Relaxed crystal structures

NaZnAsS4 (I-4), relaxed in r2SCAN+rVV10:
{"group": "I-4", "cell": {"a": 6.27, "c": 8.642}, "sites": [["As", "2a", 0, 0, 0], ["Zn", "2c", 0, 0.5, 0.25], ["Na", "2d", 0, 0.5, 0.75], ["S", "8g", 0.1909, 0.2427, 0.1164]]}

Na2CuAsS4 (I-4), relaxed in r2SCAN+rVV10:
{"group": "I-4", "cell": {"a": 6.513, "c": 8.109}, "sites": [["As", "2a", 0, 0, 0], ["Na", "2b", 0, 0, 0.5], ["Cu", "2c", 0, 0.5, 0.25], ["Na", "2d", 0, 0.5, 0.75], ["S", "8g", 0.1724, 0.2266, 0.1454]]}

NaLiCuAsS4 (I-4), relaxed in r2SCAN+rVV10:
{"group": "I-4", "cell": {"a": 6.056, "c": 8.875}, "sites": [["As", "2a", 0, 0, 0], ["Na", "2b", 0, 0, 0.5], ["Cu", "2c", 0, 0.5, 0.25], ["Li", "2d", 0, 0.5, 0.75], ["S", "8g", 0.1985, 0.2204, 0.1411]]}

KNaCuAsS4 (I-4), relaxed in r2SCAN+rVV10:
{"group": "I-4", "cell": {"a": 6.683, "c": 8.069}, "sites": [["As", "2a", 0, 0, 0], ["K", "2b", 0, 0, 0.5], ["Cu", "2c", 0, 0.5, 0.25], ["Na", "2d", 0, 0.5, 0.75], ["S", "8g", 0.1616, 0.2213, 0.1503]]}

KNaCuAsO4 (I-4), relaxed in r2SCAN+rVV10:
{"group": "I-4", "cell": {"a": 5.575, "c": 6.974}, "sites": [["As", "2a", 0, 0, 0], ["K", "2b", 0, 0, 0.5], ["Cu", "2c", 0, 0.5, 0.25], ["Na", "2d", 0, 0.5, 0.75], ["O", "8g", 0.1615, 0.1917, 0.1396]]}

KNaCuAsSe4 (I-4), relaxed in r2SCAN+rVV10:
{"group": "I-4", "cell": {"a": 7.057, "c": 8.319}, "sites": [["As", "2a", 0, 0, 0], ["K", "2b", 0, 0, 0.5], ["Cu", "2c", 0, 0.5, 0.25], ["Na", "2d", 0, 0.5, 0.75], ["Se", "8g", 0.166, 0.225, 0.1556]]}

NaC5AsO (R3m), relaxed in r2SCAN+rVV10:
{"group": "R3m", "cell": {"a": 3.939, "c": 32.659}, "sites": [["Na", "3a", 0, 0, 0], ["O", "3a", 0, 0, 0.3589], ["C", "3a", 0, 0, 0.3969], ["C", "3a", 0, 0, 0.4348], ["C", "3a", 0, 0, 0.475], ["C", "3a", 0, 0, 0.5132], ["C", "3a", 0, 0, 0.5531], ["As", "3a", 0, 0, 0.6047]]}

Na2CuAsS4 (Pc), relaxed in r2SCAN+rVV10:
{"group": "Pn", "cell": {"a": 9.396, "b": 6.036, "c": 6.088, "beta": 89.05}, "sites": [["As", "2a", 0, 0.8192, 0], ["Cu", "2a", 0.2544, 0.3046, -0.0019], ["Na", "2a", 0.7515, 0.261, 0.9362], ["Na", "2a", 0.495, 0.764, 0.9509], ["S", "2a", 0.1977, 0.6595, 0.8873], ["S", "2a", 0.0329, 0.1724, 0.9297], ["S", "2a", 0.7948, 0.7214, 0.8624], ["S", "2a", 0.9721, 0.7626, 0.3559]]}
